Relaxed structures from a DFT study of a Si vacancy near the interface of Si4O5N2 on Si(001)

They can include metastable forms and reference structures, such as a clean host or a free molecule. Learned potentials proposed many of the starting structures, and made any amorphous part.

A periodic cell (H6N22O54Si153, charge +1, net moment 1 μB), relaxed in HSE06:
235
Lattice="11.5491 0 0 0 11.5491 0 -0.5436 -0.5228 28.8671" pbc="T T T"
O 10.944 7.033 0.124
O 0.408 11.283 0.172
O 3.16 11.323 0.162
Si 10.33 11.285 0.388
Si 4.758 11.144 0.507
Si 2.245 3.579 0.632
Si 9.288 3.638 0.567
Si 5.291 3.481 0.831
Si 9.507 7.25 0.947
Si 4.6 8.124 0.877
Si 1.788 11.375 1.049
Si 2.32 7.605 1.084
O 4.871 9.7 1.385
O 5.611 6.997 1.502
Si 9.497 1.504 1.762
Si 9.655 9.405 1.791
Si 5.441 1.362 1.958
Si 1.816 5.52 2.034
Si 1.793 1.841 2.194
Si 9.358 5.348 2.236
Si 5.571 5.484 2.224
Si 1.706 9.454 2.351
Si 7.515 0.474 2.799
Si 7.663 9.58 2.964
Si 11.282 1.828 3.379
Si 11.398 5.526 3.416
Si 3.711 1.7 3.538
Si 3.638 5.499 3.542
Si 11.255 9.465 3.526
Si 7.48 5.402 3.608
Si 3.37 9.488 3.902
Si 7.542 7.644 4.676
Si 11.316 -0.077 4.778
Si 11.342 7.494 4.786
Si 3.737 3.625 4.932
Si 11.355 3.683 4.862
Si 3.733 7.446 4.899
Si 3.702 -0.074 5.014
Si 7.53 1.015 5.025
Si 7.518 3.504 5.153
Si 9.419 7.637 6.146
Si 1.661 -0.11 6.209
Si 5.683 0.074 6.239
Si 9.421 0.098 6.175
Si 1.75 3.677 6.216
Si 1.708 7.579 6.181
Si 5.689 7.655 6.177
Si 9.506 3.791 6.341
Si 5.575 3.771 6.394
Si 1.709 9.518 7.531
Si 5.657 9.611 7.512
Si 9.405 9.623 7.464
Si 1.738 1.792 7.609
Si 1.757 5.648 7.561
Si 5.627 5.762 7.614
Si 9.449 5.761 7.602
Si 5.557 1.857 7.73
Si 9.523 1.873 7.696
Si 3.668 9.573 8.842
Si 3.677 5.722 8.948
Si 7.543 9.563 8.914
Si 11.336 9.578 8.876
Si -0.124 1.818 9.03
Si 3.626 1.806 9.008
Si 7.54 1.818 8.984
Si -0.162 5.719 8.952
Si 7.539 5.702 8.976
Si 3.647 -0.134 10.317
Si 7.527 -0.105 10.346
Si 7.523 3.747 10.297
Si -0.143 3.769 10.314
Si 3.667 3.757 10.291
Si -0.167 7.682 10.27
Si 3.654 7.688 10.261
Si 7.532 7.655 10.291
Si -0.155 -0.123 10.352
Si 5.595 3.737 11.64
Si 9.45 3.696 11.619
Si 5.58 7.72 11.614
Si 9.469 7.667 11.63
Si 1.768 -0.14 11.729
Si 5.564 -0.119 11.678
Si 9.462 -0.111 11.7
Si 1.776 3.736 11.677
Si 1.745 7.651 11.665
Si 5.533 5.749 12.846
Si 9.488 5.668 12.838
Si 5.561 1.804 13.021
Si 1.754 5.669 12.976
Si 1.75 1.807 13.071
Si 9.45 1.81 13.06
Si 1.805 9.511 13.124
Si 9.451 9.539 13.09
Si 5.614 9.567 13.127
Si 7.516 5.814 14.031
Si -0.215 5.487 14.253
Si 3.697 5.724 14.313
Si -0.181 1.747 14.447
Si 7.481 1.758 14.379
Si 3.677 1.851 14.444
Si -0.157 9.457 14.42
Si 7.554 9.661 14.524
Si 3.718 9.493 14.551
Si 7.327 3.895 15.274
Si -0.129 7.399 15.54
Si 7.525 7.576 15.583
Si 3.612 3.849 15.739
Si -0.192 -0.198 15.818
Si 3.729 -0.063 15.824
Si -0.264 3.652 15.833
Si 3.74 7.502 15.886
Si 7.612 0.02 16.061
Si 9.059 3.88 16.741
Si 5.626 4.468 16.794
Si 9.476 7.102 16.767
Si 5.784 6.817 16.945
Si 1.687 6.894 16.926
Si 1.741 0.211 17.027
H 1.721 1.71 17.026
Si 1.707 4.391 17.067
Si 5.567 -0.016 17.321
N 9.287 5.448 17.396
Si 9.668 -0.022 17.483
O 8.29 2.776 17.763
O 1.375 7.85 18.227
O 5.356 10.131 18.206
O 6.037 3.959 18.334
N 5.637 1.361 18.435
N 9.751 7.647 18.403
O 9.445 10.242 18.446
O 10.23 1.119 18.547
O 1.992 3.71 18.541
O 6.292 6.989 18.496
Si 6.896 2.606 18.605
Si 9.7 6.021 18.931
Si 1.844 -0.047 19.36
O 11.136 5.462 19.431
Si 9.371 8.947 19.413
Si 4.423 9.949 19.548
N 3.557 -0.096 19.611
O 3.415 8.675 19.553
Si 1.811 8.378 19.683
Si 4.533 1.328 19.802
N 1.045 1.49 19.943
Si 7.141 7.059 19.877
Si 10.872 1.315 20.043
Si 1.922 3.04 20.023
N 7.794 8.662 20.022
N 1.19 9.993 20.046
O 7.405 2.295 20.1
N 8.483 5.915 20.102
N 3.472 2.517 20.588
O 1.354 7.105 20.67
O 10.37 9.027 20.737
O 7.546 -0.321 20.848
Si 0.444 5.704 20.791
O 5.4 9.703 20.808
O 10.623 -0.013 20.917
O 10.153 2.481 20.912
H 6.142 6.819 20.92
O 1.321 4.3 20.952
Si 6.999 9.725 21.084
Si 7.039 1.175 21.238
Si -0.1 10.179 21.17
N 5.359 1.162 21.35
Si 9.011 5.618 21.701
N 10.741 5.845 21.996
H 2.896 0.486 22.084
Si 3.865 1.586 22.084
O 8.628 4.133 22.204
Si 9.25 2.65 22.268
O 7.983 1.648 22.458
O 8.092 6.654 22.537
O 7.272 9.218 22.613
O 0.53 10.31 22.667
O 5.621 7.332 23.332
Si 7.201 7.752 23.296
O 10.159 2.408 23.577
H 1.26 4.655 23.648
O 3.921 1.989 23.669
Si 10.95 6.079 23.688
O 10.802 7.65 24.081
Si 0.975 10.816 24.164
H 7.029 4.338 24.278
N 0.837 5.341 24.257
O 3.196 7.964 24.309
O 2.468 -0.114 24.377
O 9.634 5.456 24.419
O -0.004 0.459 24.626
Si 4.684 7.4 24.645
Si 3.554 0.969 24.922
Si 10.425 1.571 24.927
N 7.808 7.661 24.9
N 7.101 4.87 25.133
N 0.856 9.399 25.119
Si 8.371 6.004 25.27
Si 10.886 8.66 25.345
O 4.875 0.169 25.409
O 4.605 5.927 25.352
O 9.748 9.801 25.407
O 9.119 0.808 25.507
Si 2.158 8.378 25.506
N 5.352 8.501 25.78
Si 1.324 5.424 25.905
O 10.909 2.615 26.05
Si 7.025 8.717 26.023
N 7.217 10.44 26.032
Si 5.737 5.051 26.14
O 3.039 1.858 26.18
O 1.739 6.96 26.167
Si 8.848 10.913 26.178
O 2.487 4.384 26.329
O 2.928 9.208 26.642
Si 5.859 -0.21 26.652
N 5.11 3.568 26.739
O 10.849 7.816 26.727
N -0.022 5.118 26.944
N 8.851 6.047 26.9
Si 3.413 3.23 26.99
Si 4.428 8.933 27.13
O 6.354 1.157 27.373
Si -0.388 3.491 27.366
Si 10.448 6.376 27.372
O 6.282 5.851 27.464
O 7.399 8.241 27.538
O 9.209 10.936 27.76
Si 6.096 2.681 27.886
Si 7.616 6.663 27.922
N 5.022 10.381 27.853
O 0.846 2.803 28.142
O 4.384 7.7 28.172
O 7.539 3.257 28.341
O 10.014 3.415 28.487
H 1.305 7.292 28.568
N 3.262 3.095 28.75

A periodic cell (H6N22O54Si153), relaxed in HSE06:
235
Lattice="11.5491 0 0 0 11.5491 0 -0.5436 -0.5228 28.8671" pbc="T T T"
O 0.581 11.248 0.138
O 10.856 7.33 0.193
O 3.351 11.044 0.29
Si 10.497 11.389 0.342
Si 4.966 11.106 0.521
Si 9.313 3.749 0.587
Si 2.253 3.565 0.652
Si 5.279 3.361 0.843
Si 4.675 8.001 0.806
Si 9.397 7.498 1.038
Si 2.364 7.636 1.137
Si 1.92 11.267 1.093
O 5.642 6.806 1.33
O 5.382 9.518 1.337
Si 9.619 1.604 1.713
Si 9.509 9.789 1.861
Si 5.638 1.251 2.01
Si 1.848 5.517 2.052
Si 1.929 1.778 2.182
Si 5.558 5.358 2.199
Si 9.343 5.481 2.228
Si 1.835 9.441 2.498
Si 7.779 0.109 2.645
Si 6.042 9.639 3.121
Si 11.388 1.815 3.349
Si 11.393 5.558 3.405
Si 11.262 9.516 3.506
Si 3.827 1.581 3.567
Si 7.45 5.284 3.588
Si 3.655 5.48 3.574
Si 3.744 9.412 3.886
Si 7.258 7.5 4.592
Si 11.348 -0.067 4.799
Si 11.383 3.673 4.819
Si 11.249 7.52 4.768
Si 7.568 0.792 4.88
Si 3.764 3.554 4.909
Si 7.531 3.321 5.037
Si 3.593 7.39 5.002
Si 3.658 11.385 5.08
Si 9.248 7.603 6.024
Si 5.696 -0.028 6.199
Si 9.427 0.041 6.168
Si 1.76 3.635 6.198
Si 1.597 7.505 6.212
Si 5.571 7.501 6.241
Si 5.617 3.662 6.346
Si 9.489 3.711 6.265
Si 1.657 11.43 6.254
Si 9.365 9.55 7.421
Si 9.377 5.711 7.508
Si 1.678 9.469 7.527
Si 5.633 9.515 7.5
Si 1.719 1.769 7.624
Si 1.696 5.586 7.569
Si 5.597 5.622 7.638
Si 5.587 1.761 7.694
Si 9.512 1.826 7.672
Si 3.645 9.513 8.83
Si 3.634 5.635 8.945
Si 11.31 5.647 8.915
Si 7.521 9.507 8.896
Si 11.297 9.512 8.85
Si 3.64 1.746 8.977
Si -0.147 1.78 9.027
Si 7.543 1.768 8.978
Si 7.524 5.632 8.964
Si 3.644 7.621 10.239
Si 11.355 7.616 10.241
Si -0.184 -0.18 10.327
Si 7.516 -0.16 10.332
Si -0.195 3.722 10.312
Si 3.649 3.684 10.289
Si 7.515 3.691 10.299
Si 7.524 7.597 10.271
Si 3.634 11.361 10.299
Si 9.426 3.644 11.638
Si 5.58 3.694 11.634
Si 1.728 7.592 11.636
Si 9.456 7.614 11.618
Si 5.57 7.67 11.595
Si 1.748 -0.189 11.704
Si 5.551 -0.163 11.664
Si 9.446 -0.16 11.693
Si 1.745 3.681 11.659
Si 9.477 5.625 12.84
Si 5.527 5.707 12.839
Si 5.551 1.761 13.013
Si 1.746 5.619 12.959
Si 1.728 1.756 13.057
Si 9.434 1.756 13.065
Si 1.795 9.459 13.098
Si 5.607 9.521 13.111
Si 9.443 9.489 13.079
Si 7.507 5.781 14.031
Si -0.218 5.45 14.247
Si 3.689 5.687 14.302
Si -0.192 1.705 14.445
Si 7.468 1.722 14.38
Si 3.662 1.812 14.43
Si -0.161 9.416 14.406
Si 3.71 9.453 14.533
Si 7.548 9.62 14.514
Si 7.327 3.862 15.275
Si -0.127 7.364 15.536
Si 7.525 7.541 15.585
Si 3.608 3.813 15.73
Si -0.188 -0.24 15.81
Si 3.73 -0.101 15.812
Si -0.264 3.618 15.826
Si 3.739 7.467 15.878
Si 7.613 -0.018 16.053
Si 9.066 3.859 16.738
Si 5.623 4.436 16.79
Si 9.482 7.076 16.769
Si 5.785 6.786 16.95
Si 1.69 6.869 16.926
Si 1.745 0.177 17.021
H 1.722 1.676 17.02
Si 1.707 4.365 17.057
Si 5.572 -0.048 17.311
N 9.297 5.423 17.407
Si 9.676 -0.047 17.472
O 8.297 2.752 17.759
O 1.387 7.824 18.234
O 5.357 10.105 18.206
O 6.036 3.93 18.332
N 5.649 1.332 18.428
N 9.765 7.629 18.406
O 10.245 1.108 18.524
O 1.992 3.694 18.537
O 6.301 6.958 18.503
O 9.46 10.227 18.452
Si 6.902 2.582 18.595
Si 9.714 6.003 18.939
Si 1.853 -0.064 19.356
Si 9.386 8.931 19.416
O 11.146 5.448 19.453
N 3.567 -0.113 19.616
O 3.421 8.658 19.567
Si 4.431 9.931 19.552
Si 1.816 8.361 19.689
Si 4.548 1.308 19.794
N 1.055 1.476 19.938
Si 7.155 7.043 19.88
Si 10.879 1.31 20.021
Si 1.935 3.025 20.017
N 7.806 8.649 20.02
O 7.417 2.284 20.092
N 8.503 5.908 20.116
N 1.198 9.979 20.052
N 3.49 2.507 20.572
O 1.366 7.091 20.682
O 10.381 9.022 20.747
O 7.56 -0.33 20.84
Si 0.46 5.688 20.811
O 5.414 9.691 20.81
O 10.614 -0.019 20.887
O 10.166 2.481 20.891
H 6.161 6.806 20.929
O 1.341 4.284 20.955
Si 7.014 9.716 21.08
Si 7.06 1.167 21.233
Si -0.095 10.187 21.17
N 5.379 1.156 21.342
Si 9.037 5.616 21.715
N 10.768 5.828 22.027
H 2.919 0.5 22.087
Si 3.889 1.596 22.074
O 8.643 4.131 22.209
Si 9.276 2.653 22.258
O 8.016 1.64 22.447
O 8.128 6.662 22.545
O 7.296 9.221 22.609
O 0.532 10.385 22.663
O 5.659 7.329 23.326
Si 7.237 7.759 23.302
O 3.959 2.021 23.649
O 10.206 2.441 23.556
Si 10.97 6.095 23.721
H 1.27 4.658 23.763
O 10.834 7.677 24.069
Si 1.001 10.88 24.16
H 7.085 4.359 24.336
N 0.853 5.381 24.33
O 3.225 7.985 24.287
O 2.508 -0.075 24.362
O 9.653 5.489 24.464
Si 4.714 7.423 24.632
O 0.063 0.546 24.657
Si 3.587 1.013 24.912
Si 10.481 1.658 24.94
N 7.846 7.695 24.904
N 0.882 9.446 25.086
N 7.133 4.91 25.18
Si 8.4 6.047 25.326
Si 10.912 8.71 25.316
O 9.788 9.866 25.317
O 4.911 0.218 25.408
O 4.626 5.96 25.355
O 9.175 0.882 25.5
Si 2.194 8.444 25.478
N 5.388 8.549 25.74
O 10.94 2.749 26.032
Si 1.339 5.513 25.981
Si 7.061 8.774 26.003
N 7.285 10.497 26.003
O 3.055 1.922 26.143
Si 8.922 10.969 26.146
Si 5.754 5.094 26.167
O 1.784 7.05 26.192
O 2.486 4.448 26.404
Si 5.931 -0.156 26.626
O 2.979 9.334 26.558
O 10.857 7.902 26.714
N 5.122 3.617 26.771
Si 3.425 3.266 27.009
N -0.003 5.248 27.04
N 8.862 6.129 26.959
Si 4.453 8.996 27.078
O 6.426 1.211 27.333
Si -0.381 3.599 27.385
O 6.282 5.932 27.469
Si 10.442 6.512 27.458
O 7.395 8.318 27.528
O 9.37 10.97 27.698
N 5.114 10.404 27.817
Si 6.111 2.708 27.909
Si 7.604 6.748 27.958
O 4.319 7.751 28.101
O 0.806 2.848 28.176
O 7.519 3.325 28.394
O 9.975 3.575 28.439
H 1.355 7.308 28.615
N 3.262 3.037 28.745

A periodic cell (H6N22O54Si153, charge -1, net moment 1 μB), relaxed in HSE06:
235
Lattice="11.5491 0 0 0 11.5491 0 -0.5436 -0.5228 28.8671" pbc="T T T"
O 10.883 7.303 0.182
O 0.465 11.222 0.188
O 3.266 11.271 0.243
Si 10.393 11.392 0.428
Si 9.305 3.819 0.526
Si 4.896 11.314 0.6
Si 2.165 3.548 0.683
O 5.236 6.038 0.676
Si 4.653 7.545 0.74
Si 5.138 3.161 0.861
Si 9.435 7.457 1.033
Si 2.335 7.567 1.097
Si 1.855 11.308 1.079
Si 9.762 1.766 1.655
O 5.651 8.14 1.88
Si 9.535 9.641 1.953
Si 5.644 1.356 2.149
Si 5.476 5.13 2.055
Si 1.822 5.502 2.08
Si 1.834 1.785 2.223
Si 9.383 5.472 2.22
Si 5.533 9.753 2.264
Si 1.827 9.428 2.412
Si 11.347 1.84 3.407
Si 11.402 5.548 3.438
Si 7.598 9.959 3.379
Si 3.761 1.687 3.535
Si 7.418 5.358 3.469
Si 3.683 5.529 3.541
Si 11.321 9.47 3.514
Si 3.711 9.586 3.753
Si 7.511 7.61 4.671
Si 7.513 0.445 4.794
Si 11.347 7.504 4.805
Si 11.326 11.457 4.798
Si 7.522 3.288 4.903
Si 3.727 3.619 4.9
Si 11.37 3.685 4.864
Si 3.719 7.515 4.866
Si 3.631 -0.065 5.045
Si 9.395 7.545 6.126
Si 1.652 -0.101 6.242
Si 5.651 -0.04 6.213
Si 9.403 -0.022 6.168
Si 1.762 3.666 6.216
Si 9.44 3.676 6.231
Si 1.742 7.539 6.167
Si 5.665 7.565 6.168
Si 5.635 3.648 6.271
Si 5.651 5.641 7.548
Si 9.421 5.647 7.543
Si 1.707 9.485 7.515
Si 5.635 9.518 7.507
Si 9.411 9.522 7.465
Si 1.719 1.782 7.619
Si 9.492 1.793 7.641
Si 1.75 5.626 7.552
Si 5.59 1.775 7.666
Si 3.657 9.516 8.838
Si 3.696 5.646 8.904
Si 7.534 5.639 8.947
Si 11.364 5.643 8.914
Si 7.532 9.509 8.896
Si 11.34 9.511 8.867
Si -0.158 1.783 9.003
Si 3.649 1.759 8.961
Si 7.538 1.768 8.965
Si -0.178 7.611 10.245
Si 3.662 7.617 10.23
Si -0.166 -0.168 10.322
Si 3.652 -0.174 10.291
Si 7.525 -0.154 10.327
Si -0.167 3.719 10.303
Si 3.675 3.699 10.267
Si 7.522 3.696 10.283
Si 7.529 7.599 10.266
Si 1.771 3.684 11.647
Si 5.594 3.698 11.627
Si 9.44 3.66 11.617
Si 1.745 7.585 11.632
Si 9.463 7.622 11.612
Si 5.579 7.674 11.595
Si 1.764 -0.176 11.699
Si 5.563 -0.155 11.663
Si 9.459 -0.15 11.684
Si 9.482 5.633 12.833
Si 5.534 5.711 12.836
Si 5.561 1.768 13.011
Si 9.445 1.772 13.049
Si 1.753 5.617 12.956
Si 1.746 1.766 13.053
Si 1.804 9.464 13.087
Si 5.614 9.529 13.109
Si 9.449 9.5 13.073
Si 7.513 5.789 14.028
Si -0.215 5.459 14.242
Si 3.695 5.69 14.3
Si -0.184 1.721 14.434
Si 7.48 1.734 14.373
Si 3.673 1.821 14.43
Si -0.154 9.425 14.4
Si 3.715 9.461 14.528
Si 7.555 9.63 14.511
Si 7.331 3.873 15.273
Si -0.127 7.372 15.534
Si 7.53 7.551 15.582
Si 3.611 3.821 15.732
Si -0.189 -0.225 15.802
Si 3.729 -0.092 15.809
Si -0.265 3.63 15.822
Si 3.741 7.476 15.871
Si 7.615 -0.005 16.05
Si 9.064 3.87 16.741
Si 5.624 4.452 16.784
Si 9.482 7.082 16.773
Si 5.787 6.8 16.945
Si 1.691 6.88 16.92
Si 1.743 0.194 17.015
H 1.725 1.694 17.014
Si 1.704 4.377 17.053
Si 5.569 -0.032 17.308
N 9.288 5.432 17.417
Si 9.675 -0.034 17.47
O 8.293 2.762 17.76
O 1.389 7.834 18.229
O 5.352 10.123 18.207
O 6.035 3.949 18.329
N 5.639 1.35 18.422
N 9.755 7.64 18.409
O 9.462 10.236 18.447
O 10.236 1.113 18.533
O 1.977 3.716 18.54
O 6.295 6.978 18.501
Si 6.895 2.598 18.592
Si 9.694 6.018 18.951
Si 1.841 -0.046 19.35
Si 9.379 8.945 19.416
O 11.124 5.463 19.467
N 3.555 -0.095 19.608
O 3.415 8.676 19.567
Si 4.423 9.951 19.551
Si 1.81 8.376 19.684
Si 4.534 1.329 19.788
N 1.042 1.494 19.938
Si 7.139 7.071 19.885
Si 10.867 1.319 20.033
Si 1.917 3.046 20.019
N 7.796 8.675 20.017
N 1.188 9.994 20.038
O 7.402 2.307 20.091
N 8.483 5.936 20.129
N 3.475 2.528 20.565
O 1.353 7.11 20.679
O 10.376 9.034 20.744
O 7.55 -0.303 20.831
Si 0.438 5.712 20.823
O 5.407 9.716 20.808
O 10.618 -0.008 20.907
O 10.144 2.489 20.895
H 6.135 6.846 20.927
O 1.318 4.303 20.959
Si 7.007 9.743 21.08
Si 7.041 1.19 21.23
Si -0.093 10.192 21.174
N 5.362 1.173 21.333
Si 9.01 5.654 21.737
N 10.744 5.877 22.036
H 2.901 0.519 22.075
Si 3.873 1.615 22.069
O 8.632 4.157 22.208
Si 9.253 2.673 22.262
O 7.986 1.668 22.448
O 8.078 6.694 22.552
O 7.292 9.256 22.607
O 0.555 10.357 22.657
Si 7.207 7.805 23.328
O 5.624 7.415 23.377
O 3.942 2.047 23.636
O 10.171 2.447 23.559
Si 10.947 6.15 23.734
H 1.192 4.66 23.769
O 10.812 7.728 24.095
Si 1.015 10.881 24.154
N 0.839 5.432 24.316
O 3.225 8.067 24.344
O 2.514 -0.058 24.355
H 7.078 4.353 24.376
O 9.615 5.537 24.448
O 0.052 0.545 24.59
Si 4.703 7.492 24.709
Si 3.583 1.043 24.913
Si 10.499 1.663 24.934
N 7.815 7.744 24.924
N 0.886 9.48 25.12
N 7.103 4.944 25.193
Si 8.367 6.089 25.332
O 4.912 0.268 25.402
O 4.602 6.008 25.386
Si 10.912 8.753 25.355
O 9.785 9.904 25.389
Si 2.196 8.484 25.548
O 9.219 0.912 25.578
N 5.366 8.598 25.842
O 11.05 2.767 25.962
Si 1.327 5.534 25.973
Si 7.042 8.828 26.044
N 7.264 10.548 26.009
O 3.035 1.957 26.125
Si 5.728 5.129 26.196
O 1.782 7.062 26.201
Si 8.899 11.002 26.21
O 2.447 4.453 26.404
Si 5.917 -0.089 26.651
O 10.881 7.932 26.74
O 2.957 9.334 26.669
N 5.078 3.672 26.828
N 8.864 6.186 26.946
Si 3.386 3.283 27.037
N -0.024 5.264 27.006
Si 4.449 9.077 27.208
O 6.469 1.297 27.281
Si -0.433 3.623 27.332
O 6.297 6.031 27.427
Si 10.447 6.529 27.446
O 7.441 8.385 27.558
O 9.259 10.969 27.784
N 5.085 10.533 27.867
Si 6.026 2.716 27.973
Si 7.619 6.804 27.959
O 9.758 3.61 28.158
O 0.623 2.872 28.276
O 4.379 7.869 28.263
O 7.358 3.406 28.569
H 1.278 7.238 28.595
N 3.143 2.972 28.736

A periodic cell (H6N22O54Si153, charge -1, net moment 1 μB), relaxed in HSE06:
235
Lattice="11.5491 0 0 0 11.5491 0 -0.5436 -0.5228 28.8671" pbc="T T T"
O 0.606 11.236 0.143
O 10.882 7.303 0.192
O 3.373 11.055 0.314
Si 10.52 11.355 0.367
Si 9.314 3.735 0.591
Si 4.989 11.142 0.566
Si 2.237 3.571 0.662
Si 4.695 8.036 0.844
Si 5.24 3.37 0.861
Si 9.432 7.497 1.055
Si 1.937 11.269 1.111
Si 2.384 7.643 1.15
O 5.662 6.828 1.345
O 5.403 9.55 1.361
Si 9.623 1.592 1.705
Si 9.551 9.758 1.901
Si 5.643 1.319 2.052
Si 1.853 5.524 2.06
Si 1.912 1.784 2.192
Si 5.566 5.369 2.197
Si 9.351 5.469 2.229
Si 1.865 9.44 2.517
Si 7.786 0.076 2.584
Si 6.088 9.659 3.179
Si 11.373 1.806 3.34
Si 11.398 5.552 3.411
Si 11.299 9.49 3.504
Si 3.803 1.609 3.555
Si 7.454 5.275 3.591
Si 3.664 5.487 3.578
Si 3.777 9.403 3.882
Si 7.263 7.494 4.583
Si 11.354 -0.084 4.786
Si 7.579 0.77 4.827
Si 11.38 3.661 4.817
Si 11.26 7.509 4.777
Si 3.753 3.559 4.91
Si 7.53 3.292 4.999
Si 3.597 7.392 5.008
Si 3.663 11.391 5.056
Si 9.248 7.592 6.017
Si 9.425 0.024 6.14
Si 5.71 -0.038 6.16
Si 1.755 3.633 6.198
Si 9.477 3.699 6.248
Si 1.602 7.494 6.22
Si 5.578 7.489 6.239
Si 1.666 11.425 6.235
Si 5.623 3.648 6.327
Si 9.368 9.542 7.409
Si 9.378 5.698 7.497
Si 1.68 9.468 7.519
Si 5.634 9.514 7.481
Si 1.721 1.758 7.613
Si 9.51 1.809 7.648
Si 1.694 5.577 7.575
Si 5.6 5.605 7.627
Si 5.591 1.743 7.67
Si 3.65 9.509 8.819
Si 11.297 9.506 8.841
Si 3.638 5.622 8.939
Si 11.305 5.637 8.913
Si 7.52 9.502 8.882
Si 3.645 1.739 8.961
Si -0.151 1.771 9.01
Si 7.543 1.759 8.961
Si 7.525 5.623 8.955
Si 3.645 7.614 10.228
Si 11.353 7.609 10.232
Si -0.186 -0.185 10.317
Si 7.515 -0.166 10.32
Si 3.65 3.672 10.282
Si 7.515 3.68 10.287
Si 11.352 3.71 10.304
Si 7.523 7.591 10.259
Si 3.635 11.356 10.289
Si 9.424 3.635 11.63
Si 5.581 3.685 11.625
Si 1.728 7.585 11.626
Si 9.453 7.609 11.61
Si 5.57 7.663 11.587
Si 1.747 -0.194 11.694
Si 5.551 -0.169 11.655
Si 9.444 -0.166 11.685
Si 1.744 3.67 11.65
Si 9.475 5.618 12.831
Si 5.527 5.7 12.831
Si 1.745 5.611 12.949
Si 5.55 1.753 13.007
Si 1.725 1.749 13.051
Si 9.431 1.749 13.059
Si 1.792 9.453 13.089
Si 5.606 9.516 13.103
Si 9.44 9.484 13.073
Si 7.506 5.775 14.025
Si -0.22 5.446 14.24
Si 3.687 5.68 14.294
Si -0.195 1.7 14.44
Si 7.466 1.716 14.376
Si 3.66 1.806 14.424
Si -0.163 9.411 14.401
Si 3.708 9.447 14.525
Si 7.546 9.615 14.509
Si 7.325 3.857 15.271
Si -0.13 7.358 15.532
Si 7.524 7.536 15.581
Si 3.606 3.807 15.725
Si -0.192 -0.244 15.807
Si 3.727 -0.107 15.807
Si -0.268 3.614 15.821
Si 3.738 7.462 15.87
Si 7.61 -0.024 16.051
Si 9.062 3.855 16.736
Si 5.619 4.433 16.784
Si 9.479 7.071 16.768
Si 5.784 6.782 16.945
Si 1.688 6.864 16.92
Si 1.742 0.173 17.017
H 1.72 1.672 17.021
Si 1.704 4.36 17.052
Si 5.567 -0.051 17.307
N 9.29 5.419 17.409
Si 9.672 -0.051 17.47
O 8.293 2.749 17.759
O 1.388 7.82 18.23
O 5.352 10.103 18.207
O 6.03 3.928 18.329
N 5.642 1.329 18.426
N 9.76 7.625 18.407
O 10.238 1.103 18.527
O 1.988 3.692 18.537
O 6.298 6.957 18.5
O 9.46 10.223 18.453
Si 6.896 2.58 18.592
Si 9.705 6 18.941
Si 1.847 -0.067 19.352
Si 9.383 8.928 19.416
O 11.137 5.444 19.455
N 3.56 -0.116 19.616
O 3.417 8.656 19.569
Si 4.426 9.93 19.552
Si 1.812 8.357 19.685
Si 4.541 1.307 19.793
N 1.049 1.473 19.937
Si 7.149 7.043 19.88
Si 10.873 1.306 20.024
Si 1.929 3.023 20.016
N 7.801 8.649 20.019
N 1.192 9.975 20.047
O 7.409 2.284 20.09
N 8.495 5.908 20.119
N 3.483 2.505 20.572
O 1.36 7.088 20.678
O 10.378 9.019 20.748
O 7.555 -0.329 20.835
Si 0.451 5.686 20.812
O 5.411 9.691 20.809
O 10.613 -0.023 20.893
O 10.158 2.476 20.894
H 6.151 6.81 20.926
O 1.332 4.281 20.954
Si 7.011 9.717 21.08
Si 7.053 1.167 21.231
Si -0.095 10.183 21.173
N 5.373 1.152 21.339
Si 9.027 5.622 21.722
N 10.759 5.835 22.027
H 2.911 0.499 22.085
Si 3.885 1.592 22.076
O 8.638 4.133 22.209
Si 9.269 2.653 22.262
O 8.006 1.642 22.445
O 8.114 6.671 22.543
O 7.297 9.228 22.608
O 0.542 10.379 22.66
O 5.654 7.349 23.342
Si 7.232 7.769 23.315
O 3.962 2.017 23.649
O 10.194 2.436 23.559
Si 10.964 6.11 23.722
H 1.229 4.639 23.769
O 10.833 7.691 24.064
Si 1.008 10.879 24.162
H 7.079 4.367 24.35
N 0.849 5.396 24.318
O 3.231 8.004 24.301
O 2.514 -0.073 24.364
O 9.641 5.504 24.456
O 0.066 0.548 24.638
Si 4.717 7.442 24.658
Si 3.595 1.014 24.923
Si 10.486 1.656 24.944
N 7.843 7.709 24.912
N 0.886 9.451 25.092
N 7.128 4.924 25.189
Si 8.396 6.058 25.336
Si 10.914 8.716 25.322
O 9.791 9.871 25.319
O 4.918 0.221 25.414
O 4.63 5.977 25.373
O 9.19 0.881 25.523
Si 2.199 8.453 25.495
N 5.388 8.567 25.765
O 10.964 2.755 26.016
Si 1.336 5.515 25.974
Si 7.061 8.786 26.024
N 7.291 10.507 26.02
O 3.058 1.927 26.145
Si 5.754 5.105 26.188
O 1.784 7.051 26.187
Si 8.932 10.967 26.172
O 2.481 4.444 26.372
Si 5.935 -0.144 26.647
O 2.978 9.339 26.579
O 10.863 7.9 26.712
N 5.116 3.631 26.782
Si 3.419 3.279 27.013
N -0.003 5.245 27.028
N 8.867 6.139 26.961
Si 4.455 9.018 27.111
O 6.426 1.232 27.333
Si -0.389 3.599 27.382
O 6.292 5.946 27.481
Si 10.45 6.508 27.459
O 7.409 8.325 27.54
O 9.391 10.944 27.714
N 5.117 10.428 27.838
Si 6.089 2.715 27.94
Si 7.619 6.755 27.98
O 4.331 7.773 28.13
O 0.779 2.847 28.191
O 7.493 3.334 28.428
O 9.935 3.58 28.392
H 1.381 7.308 28.624
N 3.236 3.07 28.738
